Relaxed structures from a DFT study of an O vacancy near the interface of SiO2 on 4H-SiC(11-20)

They can include metastable forms and reference structures, such as a clean host or a free molecule. Learned potentials proposed many of the starting structures, and made any amorphous part.

A periodic cell (C80H4O56Si106, charge +2), relaxed in r2SCAN:
246
Lattice="10.6618 0 0 0 10.0772 0 0.455 0.5969 26.1351" pbc="T T T"
C 8.13 2.122 0.516
Si 2.804 0.177 0.612
C 2.845 2.102 0.573
C 6.413 9.544 0.602
Si 8.125 0.219 0.701
C 4.579 7.094 0.673
C 10.044 7.218 0.708
Si 6.368 7.644 0.661
C 1.082 9.516 0.717
Si 1.036 2.649 0.788
Si 6.349 2.729 0.777
C 0.945 4.54 0.782
C 6.345 4.605 0.815
Si 4.584 5.209 0.758
Si 9.93 5.345 0.791
Si 1.163 7.673 0.888
Si 9.038 2.732 2.149
Si 0.132 0.175 2.216
Si 5.452 0.162 2.168
Si 3.716 2.679 2.198
C 7.279 7.116 2.209
Si 9.052 7.775 2.231
C 3.674 9.63 2.18
C 9.019 9.661 2.207
C 5.479 2.046 2.257
C 0.136 2.057 2.263
C 3.697 4.563 2.253
C 9.036 4.623 2.265
Si 1.922 5.169 2.3
Si 7.261 5.229 2.317
Si 3.724 7.731 2.272
C 1.988 7.043 2.358
C 2.808 2.064 3.738
C 8.148 2.089 3.717
C 6.365 9.619 3.716
Si 2.807 0.174 3.752
Si 8.137 0.197 3.757
Si 1.027 2.682 3.805
Si 6.367 2.685 3.793
C 1.028 4.564 3.819
C 6.362 4.576 3.812
Si 4.59 5.203 3.8
Si 9.922 5.214 3.812
C 4.621 7.104 3.774
C 9.925 7.117 3.769
Si 1.044 7.723 3.827
Si 6.389 7.737 3.768
C 1.035 9.611 3.75
Si 0.144 0.167 5.311
Si 5.475 0.167 5.29
C 0.143 2.057 5.327
C 5.478 2.059 5.316
Si 3.7 2.683 5.302
Si 9.032 2.692 5.3
C 3.7 4.572 5.322
C 9.032 4.579 5.33
Si 1.926 5.201 5.348
Si 7.257 5.207 5.342
C 1.933 7.098 5.343
C 7.265 7.103 5.301
Si 3.709 7.725 5.316
Si 9.035 7.733 5.316
C 3.699 9.613 5.286
C 9.025 9.623 5.291
Si 2.811 0.163 6.841
Si 8.141 0.167 6.843
C 2.81 2.057 6.835
C 8.142 2.061 6.839
C 4.598 7.095 6.839
C 9.927 7.101 6.848
Si 6.372 7.723 6.844
C 1.033 9.61 6.847
C 6.365 9.611 6.829
Si 1.033 2.681 6.872
Si 6.365 2.681 6.863
C 1.037 4.569 6.874
C 6.368 4.57 6.865
Si 4.593 5.201 6.862
Si 9.925 5.204 6.867
Si 1.04 7.722 6.873
C 5.476 2.053 8.398
C 10.805 2.055 8.411
Si 3.698 2.676 8.383
Si 9.03 2.68 8.393
C 3.705 4.564 8.393
C 9.037 4.568 8.395
Si 1.93 5.197 8.412
Si 7.262 5.199 8.398
C 1.932 7.093 8.4
C 7.265 7.094 8.374
Si 3.708 7.716 8.377
Si 9.039 7.72 8.389
C 3.699 9.604 8.376
C 9.029 9.609 8.381
Si 5.475 10.237 8.381
Si 10.805 10.239 8.396
C 2.805 2.044 9.911
C 8.138 2.051 9.933
Si 6.362 2.672 9.946
C 6.376 4.561 9.933
Si 4.601 5.19 9.929
Si 9.934 5.194 9.929
C 4.606 7.084 9.896
C 9.937 7.089 9.923
Si 1.046 7.716 9.937
Si 6.38 7.715 9.908
C 1.029 9.608 9.938
C 6.362 9.604 9.921
Si 2.807 10.23 9.921
Si 8.14 10.233 9.924
Si 1.031 2.676 9.96
C 1.046 4.563 9.951
Si 3.687 2.662 11.444
C 7.296 7.085 11.431
Si 3.717 7.697 11.421
C 5.464 2.048 11.495
C 10.793 2.062 11.527
Si 9.021 2.672 11.474
C 3.713 4.543 11.465
C 9.053 4.56 11.466
Si 1.948 5.191 11.486
Si 7.275 5.188 11.459
C 1.944 7.086 11.469
Si 9.066 7.715 11.463
C 3.694 9.586 11.459
C 9.025 9.602 11.463
Si 5.46 10.235 11.461
Si 10.8 10.24 11.485
C 2.759 2.016 12.93
C 4.664 7.016 12.887
Si 6.399 7.719 12.931
C 8.105 2.021 13.014
C 6.397 4.545 13.013
Si 4.616 5.139 13.001
Si 9.974 5.202 12.979
C 9.97 7.085 13.015
Si 1.084 7.722 13.018
C 1.017 9.597 13.026
C 6.325 9.61 12.998
Si 2.784 10.215 12.994
Si 8.106 10.201 12.998
Si 1.041 2.7 13.079
Si 6.349 2.664 13.055
C 1.103 4.599 13.067
Si 3.858 7.657 14.37
Si 3.583 2.574 14.459
Si 8.995 2.691 14.463
C 9.065 4.569 14.494
Si 7.323 5.262 14.467
C 7.287 7.12 14.464
Si 9.043 7.667 14.538
C 3.746 9.5 14.482
C 9.007 9.524 14.487
Si 10.716 10.184 14.529
C 5.372 2.021 14.606
C 10.743 2 14.611
C 3.743 4.483 14.599
Si 2.005 5.302 14.615
C 2.082 7.186 14.554
Si 5.473 10.195 14.594
H 8.51 9.903 15.387
H 2.871 2.074 15.65
O 4.75 7.204 15.7
O 6.491 4.967 15.837
O 6.212 9.394 15.848
O 3.089 9.472 15.816
O 5.46 2.69 15.931
O 0.98 5.031 15.859
Si 10.027 5.259 15.938
O 9.698 6.875 15.887
Si 6.286 7.741 15.884
O 0.576 9.433 15.899
O 8.472 2.29 15.995
O 0.367 2.374 16.033
Si 5.023 4.301 15.971
Si 1.823 8.403 15.962
Si 9.709 2.729 16.97
O 9.636 4.352 17.262
O 6.892 7.307 17.348
O 4.487 4.8 17.419
O 1.776 7.672 17.421
O 9.697 1.931 18.374
Si 6.779 7.995 18.776
O 5.293 8.603 18.854
Si 4.607 4.401 18.951
Si 1.456 7.846 18.967
O 8.053 8.987 18.988
O 3.881 2.975 19.083
O 10.701 8.588 19.212
O 6.136 4.364 19.467
O 2.668 8.682 19.644
O 1.369 6.457 19.814
O 4.319 0.597 19.949
Si 9.325 1.977 19.935
O 3.811 5.463 19.91
Si 4.189 9.105 19.879
Si 9.364 9.083 19.907
O 6.873 7.058 20.121
Si 3.534 1.947 20.249
O 7.836 2.53 20.189
O 1.934 1.766 20.379
O 9.472 10.54 20.539
Si 7.121 3.891 20.651
Si 2.423 5.629 20.707
O 10.298 2.931 20.775
O 8.242 5.075 20.951
Si 7.943 6.617 21.217
O 9.089 7.994 21.242
Si 1.126 2.796 21.337
O 1.774 4.29 21.261
O 4.575 8.5 21.382
O 4.01 2.5 21.675
O 6.289 3.675 22.012
O 2.851 6.535 22.061
Si 3.898 7.619 22.477
Si 5.247 2.625 22.687
O 7.739 6.937 22.801
O 5.915 1.18 22.932
O 1.155 2.234 22.851
Si 8.656 8.287 23.008
O 7.78 9.588 23.112
Si 7.127 0.776 23.935
O 8.148 2.025 23.933
O 4.368 7.878 23.93
O 9.993 8.283 23.891
O 10.09 3.752 24.003
O 4.668 3.151 24.068
Si 0.909 3.128 24.184
O 2.254 4.051 24.324
O 7.636 4.553 24.434
Si 8.703 3.311 24.768
Si 3.655 3.746 25.159
O 7.476 7.424 25.439
Si 10.279 8.973 25.392
O 6.437 10.513 25.368
Si 7.782 5.78 25.521
Si 3.962 8.361 25.478
O 0.95 9.944 25.473
O 3.874 9.989 25.462
O 9.119 10.096 25.492
O 0.787 2.461 25.646
O 4.276 5.198 25.565
H 6.039 2.89 25.748
O 9.399 5.639 25.668
O 2.472 7.742 25.691
H 1.926 5.538 26.05

A periodic cell (C80H4O56Si106, charge +2), relaxed in r2SCAN:
246
Lattice="10.6618 0 0 0 10.0772 0 0.455 0.5969 26.1351" pbc="T T T"
C 8.14 2.147 0.534
Si 2.824 0.211 0.611
C 2.871 2.139 0.576
C 4.6 7.133 0.651
Si 6.33 7.754 0.747
C 1.101 9.547 0.731
C 6.405 9.624 0.653
Si 8.137 0.262 0.761
Si 1.057 2.678 0.789
Si 6.363 2.766 0.786
C 0.965 4.57 0.792
C 6.368 4.66 0.809
Si 4.597 5.248 0.762
Si 9.956 5.378 0.81
C 10.071 7.248 0.757
Si 1.186 7.705 0.906
Si 0.151 0.21 2.231
Si 5.461 0.208 2.227
Si 3.73 2.714 2.203
Si 9.056 2.763 2.163
C 7.302 7.156 2.197
C 3.69 9.668 2.19
C 9.037 9.695 2.248
C 0.154 2.091 2.269
C 5.497 2.089 2.271
C 3.721 4.6 2.26
C 9.051 4.657 2.274
Si 1.942 5.199 2.309
Si 7.281 5.265 2.321
Si 3.739 7.772 2.285
Si 9.086 7.814 2.258
C 2.015 7.074 2.371
C 2.824 2.098 3.742
C 8.164 2.122 3.729
C 6.382 9.654 3.747
Si 2.819 0.208 3.764
Si 8.156 0.231 3.79
Si 1.042 2.714 3.814
Si 6.385 2.722 3.807
C 1.046 4.596 3.825
C 6.38 4.615 3.813
Si 4.607 5.235 3.81
Si 9.94 5.244 3.827
C 4.641 7.138 3.777
C 9.943 7.146 3.79
Si 1.064 7.755 3.842
Si 6.4 7.776 3.79
C 1.051 9.642 3.762
Si 0.159 0.197 5.326
Si 5.488 0.2 5.315
C 0.158 2.086 5.333
C 5.493 2.092 5.323
Si 3.713 2.713 5.311
Si 9.048 2.721 5.315
C 3.715 4.603 5.327
C 9.047 4.607 5.338
C 7.284 7.132 5.305
Si 3.723 7.757 5.328
Si 9.054 7.763 5.337
C 3.713 9.644 5.293
C 9.041 9.652 5.312
Si 1.94 5.23 5.359
Si 7.274 5.236 5.352
C 1.949 7.126 5.351
C 2.823 2.084 6.839
C 8.154 2.088 6.847
C 4.612 7.122 6.842
C 6.378 9.637 6.841
Si 2.822 0.191 6.851
Si 8.154 0.195 6.863
Si 1.046 2.707 6.882
Si 6.378 2.709 6.874
C 1.05 4.595 6.88
C 6.381 4.598 6.869
Si 4.606 5.228 6.872
Si 9.939 5.23 6.881
C 9.941 7.126 6.86
Si 1.054 7.749 6.885
Si 6.385 7.751 6.855
C 1.046 9.637 6.855
C 0.153 2.079 8.415
C 5.486 2.078 8.401
Si 3.708 2.7 8.391
Si 9.041 2.704 8.405
C 3.716 4.588 8.397
C 9.048 4.592 8.402
Si 1.942 5.221 8.421
Si 7.274 5.222 8.408
C 1.945 7.117 8.404
C 7.277 7.117 8.377
Si 3.719 7.74 8.384
Si 9.05 7.744 8.403
C 3.71 9.628 8.379
C 9.04 9.632 8.391
Si 0.154 10.264 8.407
Si 5.485 10.261 8.393
C 2.813 2.065 9.911
C 8.147 2.072 9.938
C 6.385 4.582 9.936
Si 4.61 5.211 9.937
Si 9.943 5.215 9.941
C 4.616 7.104 9.895
C 9.947 7.11 9.929
Si 1.055 7.737 9.943
Si 6.39 7.735 9.916
C 1.038 9.629 9.941
C 6.371 9.624 9.924
Si 2.815 10.251 9.925
Si 8.148 10.254 9.936
Si 1.04 2.696 9.969
Si 6.371 2.694 9.954
C 1.055 4.583 9.954
Si 3.694 2.68 11.448
C 7.305 7.102 11.431
Si 3.724 7.715 11.421
C 5.471 2.066 11.493
C 10.799 2.08 11.529
Si 9.029 2.69 11.484
C 3.72 4.561 11.468
C 9.06 4.577 11.47
Si 1.954 5.209 11.493
Si 7.283 5.205 11.467
C 1.95 7.103 11.465
Si 9.073 7.733 11.473
C 3.701 9.604 11.455
C 9.033 9.619 11.468
Si 5.467 10.253 11.464
Si 10.805 10.259 11.491
C 2.762 2.032 12.926
C 4.673 7.029 12.877
Si 6.407 7.732 12.934
C 8.113 2.036 13.018
C 6.403 4.559 13.015
Si 4.623 5.153 13.009
Si 9.978 5.218 12.991
C 9.971 7.101 13.02
Si 1.085 7.737 13.015
C 1.02 9.612 13.025
C 6.333 9.623 12.992
Si 2.786 10.232 12.989
Si 8.112 10.216 13.006
Si 1.044 2.715 13.087
Si 6.358 2.678 13.056
C 1.107 4.613 13.067
Si 3.856 7.67 14.352
Si 3.589 2.584 14.456
Si 9.001 2.704 14.476
C 9.066 4.581 14.5
Si 7.324 5.276 14.479
C 7.283 7.133 14.469
C 2.085 7.195 14.529
C 3.748 9.514 14.462
C 9.009 9.536 14.493
Si 10.721 10.194 14.538
C 5.378 2.028 14.591
C 10.749 2.011 14.621
C 3.749 4.492 14.604
Si 2.01 5.315 14.617
Si 9.041 7.679 14.552
Si 5.474 10.206 14.582
H 8.515 9.917 15.395
H 2.88 2.078 15.646
O 4.73 7.212 15.682
O 6.484 4.974 15.841
O 6.201 9.407 15.835
O 3.088 9.49 15.788
O 5.475 2.683 15.913
O 0.983 5.039 15.855
O 9.696 6.879 15.892
Si 6.263 7.755 15.886
Si 1.835 8.403 15.942
O 0.582 9.426 15.893
O 8.475 2.298 16
O 0.368 2.378 16.043
Si 5.027 4.288 15.983
Si 10.03 5.264 15.951
Si 9.709 2.723 16.992
O 9.643 4.35 17.267
O 6.8 7.304 17.347
O 4.484 4.702 17.448
O 1.835 7.613 17.354
O 9.69 1.917 18.383
O 8.504 8.796 18.64
Si 7.063 8.064 18.725
Si 1.738 7.882 18.921
Si 4.694 4.258 18.965
O 5.799 9.047 18.991
O 4.165 2.733 19.078
O 0.516 8.886 19.235
O 3.162 8.485 19.388
O 6.221 4.378 19.463
O 1.526 6.527 19.797
Si 9.662 8.936 19.771
Si 9.296 1.841 19.947
O 3.801 5.208 19.944
Si 4.525 9.088 19.937
O 7.072 7.109 20.043
O 7.839 2.483 20.22
O 2 1.861 20.347
Si 3.61 1.925 20.339
O 4.278 0.49 20.426
O 9.405 10.38 20.465
Si 7.217 3.911 20.647
Si 2.444 5.579 20.707
O 10.275 2.758 20.832
O 9.495 7.652 20.782
O 8.345 5.063 20.917
Si 8.234 6.668 21.077
Si 1.119 2.793 21.332
O 1.619 4.343 21.28
O 4.85 8.253 21.348
O 4.012 2.683 21.703
O 6.371 3.713 22.02
O 2.957 6.454 22.064
Si 4.038 7.512 22.446
Si 5.276 2.732 22.687
O 7.872 6.969 22.652
O 1.224 2.233 22.857
O 5.861 1.253 22.987
O 7.487 9.431 23.456
Si 8.234 8.064 23.765
O 4.379 7.891 23.918
Si 7.016 0.8 24.017
O 8.158 1.946 23.957
O 10.105 3.708 24.009
O 4.729 3.276 24.081
O 9.821 8.244 24.067
Si 0.945 3.123 24.175
O 2.265 4.08 24.339
O 7.675 4.492 24.434
Si 8.732 3.236 24.758
Si 3.671 3.799 25.159
O 7.515 7.385 25.195
Si 3.955 8.386 25.446
Si 10.294 9.003 25.446
O 6.366 0.638 25.511
Si 7.827 5.697 25.504
O 0.967 9.966 25.486
O 3.87 10.011 25.456
O 4.267 5.261 25.584
O 9.13 10.119 25.584
O 0.819 2.477 25.654
O 9.431 5.67 25.677
O 2.482 7.76 25.708
H 6.033 2.991 25.76
H 1.937 5.57 26.057

A periodic cell (C80H4O56Si106, charge +1, net moment 1 μB), relaxed in r2SCAN:
246
Lattice="10.6618 0 0 0 10.0772 0 0.455 0.5969 26.1351" pbc="T T T"
C 8.137 2.148 0.537
Si 2.823 0.206 0.606
C 2.867 2.138 0.578
C 4.587 7.14 0.642
C 6.402 9.622 0.649
Si 6.32 7.747 0.724
C 1.097 9.552 0.739
Si 8.133 0.262 0.759
Si 1.056 2.679 0.781
Si 6.36 2.77 0.782
C 0.962 4.572 0.791
C 6.363 4.664 0.807
Si 4.59 5.26 0.753
Si 9.955 5.384 0.804
C 10.073 7.252 0.761
Si 1.195 7.708 0.9
Si 0.148 0.213 2.228
Si 5.458 0.208 2.22
Si 3.726 2.716 2.195
Si 9.053 2.766 2.157
C 7.297 7.161 2.191
C 3.689 9.67 2.193
C 0.151 2.095 2.267
C 5.494 2.091 2.269
C 3.719 4.603 2.259
C 9.049 4.661 2.273
Si 1.94 5.204 2.303
Si 7.278 5.27 2.314
Si 3.741 7.772 2.265
Si 9.083 7.817 2.252
C 9.034 9.698 2.25
C 2.014 7.077 2.374
C 2.821 2.101 3.742
C 8.161 2.125 3.73
C 6.379 9.656 3.746
Si 2.818 0.209 3.759
Si 8.153 0.233 3.786
Si 1.039 2.717 3.808
Si 6.382 2.725 3.801
C 1.043 4.599 3.824
C 6.378 4.617 3.811
Si 4.603 5.239 3.803
Si 9.937 5.248 3.821
C 4.637 7.141 3.774
C 9.94 7.149 3.79
Si 1.063 7.757 3.836
Si 6.397 7.777 3.78
C 1.048 9.645 3.764
Si 0.157 0.199 5.322
Si 5.486 0.202 5.309
C 0.155 2.089 5.332
C 5.49 2.095 5.322
Si 3.71 2.716 5.306
Si 9.045 2.724 5.311
C 3.713 4.606 5.326
C 9.045 4.61 5.337
Si 7.271 5.239 5.346
C 7.281 7.135 5.303
Si 3.722 7.759 5.32
Si 9.052 7.766 5.332
C 3.71 9.647 5.294
C 9.038 9.655 5.312
Si 1.938 5.234 5.354
C 1.946 7.13 5.352
Si 2.821 0.193 6.848
C 2.82 2.087 6.838
C 8.152 2.091 6.846
C 4.61 7.125 6.841
C 6.376 9.64 6.84
Si 8.152 0.197 6.859
Si 1.043 2.71 6.878
Si 6.375 2.712 6.87
C 1.048 4.598 6.879
C 6.379 4.601 6.867
Si 4.604 5.23 6.868
Si 9.936 5.233 6.877
C 9.939 7.129 6.86
Si 1.053 7.752 6.882
Si 6.383 7.753 6.85
C 1.044 9.64 6.855
C 0.151 2.082 8.414
C 5.484 2.08 8.4
Si 3.705 2.703 8.388
Si 9.038 2.707 8.403
C 3.714 4.591 8.396
C 9.046 4.595 8.401
Si 1.939 5.224 8.419
Si 7.271 5.225 8.405
C 1.942 7.12 8.404
C 7.275 7.12 8.376
Si 3.717 7.743 8.381
Si 9.049 7.747 8.401
C 3.708 9.631 8.378
C 9.038 9.635 8.39
Si 0.152 10.266 8.405
Si 5.483 10.264 8.39
C 2.811 2.068 9.91
C 8.144 2.075 9.937
C 6.383 4.585 9.935
Si 4.608 5.213 9.937
Si 9.941 5.218 9.94
C 4.613 7.107 9.894
C 9.945 7.113 9.929
Si 1.053 7.74 9.943
Si 6.388 7.738 9.915
C 1.035 9.632 9.94
C 6.369 9.627 9.922
Si 2.813 10.254 9.924
Si 8.146 10.256 9.935
Si 1.037 2.699 9.967
Si 6.369 2.697 9.952
C 1.053 4.586 9.953
Si 3.692 2.684 11.448
C 7.302 7.105 11.432
Si 3.722 7.717 11.422
C 5.469 2.068 11.491
C 10.797 2.083 11.527
Si 9.027 2.693 11.484
C 3.718 4.564 11.468
C 9.058 4.58 11.469
Si 1.952 5.212 11.494
Si 7.281 5.208 11.468
C 1.947 7.106 11.466
Si 9.071 7.736 11.474
C 3.699 9.607 11.453
C 9.03 9.622 11.466
Si 5.465 10.255 11.463
Si 10.803 10.261 11.491
C 2.759 2.035 12.924
C 4.669 7.032 12.878
Si 6.404 7.735 12.938
C 8.111 2.039 13.017
C 6.401 4.563 13.014
Si 4.62 5.156 13.013
Si 9.975 5.221 12.992
C 9.968 7.104 13.02
Si 1.084 7.739 13.02
C 1.017 9.615 13.022
C 6.331 9.625 12.988
Si 2.783 10.235 12.988
Si 8.109 10.218 13.006
Si 1.042 2.719 13.087
Si 6.356 2.682 13.054
C 1.105 4.616 13.066
Si 3.852 7.675 14.355
Si 3.589 2.589 14.456
Si 9 2.707 14.477
C 9.063 4.584 14.499
Si 7.319 5.28 14.483
C 7.278 7.137 14.474
C 2.082 7.199 14.532
C 3.742 9.518 14.46
C 9.007 9.539 14.492
Si 10.72 10.195 14.538
C 5.376 2.03 14.585
C 10.748 2.013 14.618
C 3.749 4.494 14.607
Si 2.01 5.319 14.621
Si 9.037 7.68 14.556
Si 5.469 10.209 14.579
H 8.514 9.919 15.395
H 2.88 2.078 15.644
O 4.729 7.219 15.68
O 6.481 4.972 15.841
O 6.2 9.416 15.827
O 3.085 9.496 15.782
O 5.477 2.679 15.906
O 0.979 5.038 15.851
O 9.694 6.879 15.889
Si 6.259 7.764 15.901
O 0.582 9.427 15.889
O 8.477 2.297 15.998
O 0.367 2.38 16.037
Si 5.025 4.282 15.999
Si 10.027 5.264 15.954
Si 1.837 8.404 15.962
Si 9.711 2.719 16.998
O 9.639 4.347 17.262
O 6.797 7.322 17.354
O 1.834 7.614 17.361
O 4.483 4.679 17.458
O 9.702 1.91 18.38
O 8.479 8.809 18.652
Si 7.033 8.076 18.752
Si 1.747 7.877 18.947
Si 4.67 4.242 18.99
O 5.765 9.033 19.023
O 4.175 2.704 19.08
O 0.499 8.875 19.21
O 3.156 8.509 19.378
O 6.205 4.37 19.475
O 1.52 6.514 19.791
Si 9.656 8.929 19.768
O 3.764 5.182 19.937
Si 9.302 1.837 19.95
O 7.083 7.081 20.034
Si 4.515 9.036 20.041
O 7.845 2.483 20.194
O 2.001 1.869 20.344
Si 3.614 1.897 20.348
O 4.279 0.472 20.465
O 9.41 10.377 20.465
Si 7.213 3.902 20.648
O 10.277 2.756 20.829
Si 2.451 5.622 20.77
O 9.49 7.647 20.78
O 8.345 5.05 20.923
Si 8.235 6.656 21.079
Si 1.127 2.812 21.325
O 1.602 4.357 21.291
O 4.862 8.197 21.371
O 4.009 2.69 21.7
O 6.395 3.673 22.028
O 2.951 6.492 22.059
Si 4.411 7.108 22.476
Si 5.271 2.724 22.683
O 7.909 6.956 22.664
O 1.215 2.236 22.852
O 5.854 1.245 22.989
O 7.504 9.435 23.459
Si 8.242 8.066 23.762
O 4.383 7.919 23.898
Si 7.006 0.795 24.01
O 8.153 1.941 23.965
O 10.1 3.711 24.015
O 4.729 3.257 24.088
O 9.827 8.244 24.076
Si 0.942 3.122 24.167
O 2.261 4.075 24.348
O 7.669 4.49 24.439
Si 8.727 3.235 24.753
Si 3.671 3.795 25.151
O 7.518 7.396 25.207
Si 3.951 8.38 25.367
Si 10.301 9.005 25.445
O 6.367 0.643 25.512
Si 7.82 5.702 25.498
O 0.969 9.974 25.497
O 3.866 10.016 25.466
O 4.262 5.251 25.592
O 9.137 10.12 25.592
O 0.811 2.479 25.653
O 9.424 5.675 25.679
O 2.479 7.762 25.717
H 6.029 2.992 25.758
H 1.934 5.574 26.055

A periodic cell (C80H4O56Si106), relaxed in r2SCAN:
246
Lattice="10.6618 0 0 0 10.0772 0 0.455 0.5969 26.1351" pbc="T T T"
C 8.134 2.149 0.543
Si 2.824 0.209 0.609
C 2.864 2.14 0.583
C 4.581 7.145 0.638
Si 4.585 5.271 0.746
Si 6.318 7.739 0.702
C 6.402 9.618 0.651
Si 8.129 0.264 0.762
Si 1.057 2.682 0.776
Si 6.358 2.775 0.779
C 0.958 4.576 0.79
C 6.359 4.667 0.803
Si 9.95 5.39 0.795
C 10.077 7.256 0.768
C 1.097 9.557 0.752
Si 1.202 7.712 0.899
Si 0.147 0.216 2.229
Si 5.457 0.207 2.214
Si 3.724 2.72 2.189
Si 9.052 2.768 2.152
C 7.296 7.164 2.189
Si 9.081 7.818 2.249
C 3.689 9.672 2.201
C 0.15 2.099 2.269
C 5.493 2.093 2.271
C 3.718 4.607 2.262
C 9.047 4.663 2.271
Si 1.94 5.209 2.297
Si 7.276 5.274 2.304
Si 3.746 7.772 2.252
C 9.033 9.7 2.257
C 2.015 7.081 2.38
C 2.821 2.103 3.744
C 8.161 2.128 3.732
C 6.379 9.658 3.748
Si 2.819 0.211 3.756
Si 8.152 0.235 3.785
Si 1.039 2.72 3.804
Si 6.38 2.727 3.796
C 1.042 4.602 3.824
C 6.377 4.62 3.809
Si 4.602 5.243 3.798
Si 9.936 5.25 3.816
C 4.637 7.144 3.775
C 9.94 7.152 3.793
Si 1.064 7.759 3.833
Si 6.398 7.778 3.771
C 1.048 9.648 3.768
Si 0.158 0.201 5.32
Si 5.486 0.203 5.305
C 0.155 2.092 5.333
C 5.49 2.096 5.322
Si 3.709 2.718 5.302
Si 9.044 2.726 5.307
C 3.713 4.608 5.327
C 9.045 4.613 5.337
Si 1.938 5.236 5.35
Si 7.27 5.241 5.34
C 7.281 7.138 5.303
Si 3.723 7.76 5.315
Si 9.052 7.767 5.329
C 3.71 9.649 5.297
C 9.039 9.657 5.315
C 1.947 7.132 5.354
Si 2.822 0.195 6.846
C 2.82 2.089 6.839
C 8.152 2.093 6.847
C 4.61 7.127 6.841
Si 6.384 7.755 6.847
C 6.376 9.642 6.84
Si 8.152 0.199 6.858
Si 1.043 2.712 6.875
Si 6.375 2.714 6.867
C 1.048 4.6 6.879
C 6.379 4.603 6.866
Si 4.604 5.232 6.865
Si 9.936 5.235 6.874
C 9.939 7.131 6.861
Si 1.054 7.753 6.879
C 1.044 9.642 6.856
C 0.151 2.084 8.414
C 5.484 2.082 8.399
Si 3.706 2.704 8.386
Si 9.038 2.708 8.4
C 3.715 4.593 8.396
C 9.046 4.596 8.4
Si 1.94 5.225 8.416
Si 7.272 5.227 8.402
C 1.943 7.122 8.404
C 7.276 7.122 8.376
Si 3.719 7.744 8.379
Si 9.05 7.748 8.4
C 3.708 9.632 8.378
C 9.039 9.637 8.391
Si 0.153 10.268 8.403
Si 5.484 10.264 8.387
C 2.812 2.07 9.909
C 8.145 2.076 9.936
Si 6.369 2.698 9.949
C 6.385 4.586 9.934
Si 4.609 5.215 9.936
Si 9.941 5.219 9.938
C 4.615 7.108 9.894
C 9.946 7.114 9.929
Si 1.054 7.741 9.942
Si 6.389 7.739 9.914
C 1.036 9.633 9.939
C 6.37 9.628 9.92
Si 2.814 10.255 9.922
Si 8.147 10.257 9.934
Si 1.038 2.7 9.965
C 1.054 4.587 9.952
Si 3.693 2.685 11.446
C 7.303 7.106 11.432
Si 3.723 7.718 11.422
C 5.47 2.069 11.488
C 10.798 2.084 11.524
Si 9.028 2.693 11.484
C 3.72 4.566 11.468
C 9.06 4.582 11.469
Si 1.953 5.213 11.493
Si 7.282 5.209 11.467
C 1.948 7.107 11.466
Si 9.072 7.736 11.474
C 3.7 9.608 11.451
C 9.031 9.623 11.466
Si 5.466 10.255 11.461
Si 10.804 10.262 11.489
C 2.761 2.036 12.922
C 4.67 7.033 12.877
Si 6.405 7.734 12.941
C 8.113 2.04 13.016
C 6.403 4.564 13.012
Si 4.622 5.156 13.016
Si 9.977 5.222 12.993
C 9.969 7.105 13.02
Si 1.086 7.739 13.024
C 1.018 9.615 13.018
C 6.332 9.625 12.984
Si 2.784 10.235 12.987
Si 8.111 10.219 13.007
Si 1.044 2.72 13.084
Si 6.358 2.682 13.052
C 1.108 4.617 13.065
Si 3.852 7.676 14.357
Si 3.592 2.59 14.455
Si 9.004 2.708 14.479
C 9.065 4.585 14.498
Si 7.32 5.281 14.485
C 7.277 7.138 14.477
C 2.084 7.2 14.534
C 3.741 9.519 14.456
C 9.009 9.539 14.491
Si 10.724 10.194 14.538
C 5.379 2.029 14.577
C 10.752 2.014 14.611
C 3.753 4.492 14.608
Si 2.015 5.321 14.623
Si 9.037 7.68 14.558
Si 5.468 10.208 14.575
H 8.518 9.918 15.395
H 2.886 2.075 15.641
O 4.731 7.221 15.676
O 0.98 5.036 15.846
O 6.483 4.967 15.84
O 6.201 9.42 15.819
O 3.088 9.497 15.778
O 5.484 2.672 15.896
O 9.697 6.878 15.885
Si 6.259 7.768 15.913
O 0.586 9.426 15.883
O 8.489 2.292 15.998
O 0.377 2.384 16.024
Si 5.029 4.274 16.011
Si 10.03 5.264 15.957
Si 1.842 8.402 15.98
Si 9.725 2.714 17
O 9.643 4.343 17.257
O 6.792 7.33 17.36
O 1.838 7.611 17.369
O 4.483 4.653 17.462
O 9.741 1.899 18.371
O 8.444 8.832 18.648
Si 7.001 8.089 18.773
Si 4.64 4.225 19.011
Si 1.74 7.879 18.968
O 5.722 9.021 19.032
O 4.19 2.669 19.078
O 0.471 8.873 19.169
O 3.131 8.546 19.38
O 6.172 4.372 19.5
O 1.499 6.521 19.801
Si 9.638 8.928 19.752
Si 9.311 1.837 19.942
O 3.686 5.148 19.898
O 7.087 7.075 20.029
O 7.857 2.502 20.124
Si 4.498 8.995 20.114
O 2.007 1.884 20.348
Si 3.624 1.879 20.36
O 9.404 10.377 20.455
O 4.276 10.533 20.505
Si 7.209 3.897 20.644
O 10.277 2.748 20.832
Si 2.446 5.656 20.818
O 9.479 7.647 20.757
O 8.342 5.044 20.914
Si 8.229 6.649 21.082
Si 1.132 2.829 21.326
O 1.574 4.374 21.31
O 4.862 8.136 21.387
O 4.021 2.705 21.696
O 6.455 3.589 22.037
O 2.968 6.515 22.058
Si 4.606 6.882 22.508
Si 5.276 2.716 22.685
O 7.995 6.936 22.683
O 1.21 2.233 22.852
O 5.835 1.225 23
O 7.525 9.436 23.458
Si 8.26 8.068 23.762
O 4.372 7.959 23.866
Si 6.994 0.783 24.006
O 8.148 1.928 23.975
O 10.096 3.706 24.022
O 4.733 3.226 24.103
O 9.843 8.255 24.09
Si 0.94 3.118 24.164
O 2.256 4.069 24.356
O 7.664 4.475 24.444
Si 8.721 3.226 24.75
Si 3.673 3.795 25.14
O 7.526 7.415 25.225
Si 3.948 8.383 25.31
O 6.368 0.639 25.516
Si 7.805 5.706 25.48
Si 10.311 9.013 25.452
O 0.975 9.983 25.51
O 3.861 10.026 25.481
O 4.248 5.24 25.611
O 9.147 10.126 25.605
O 0.806 2.48 25.657
O 9.411 5.683 25.679
O 2.48 7.767 25.728
H 6.027 2.985 25.761
H 1.932 5.578 26.055
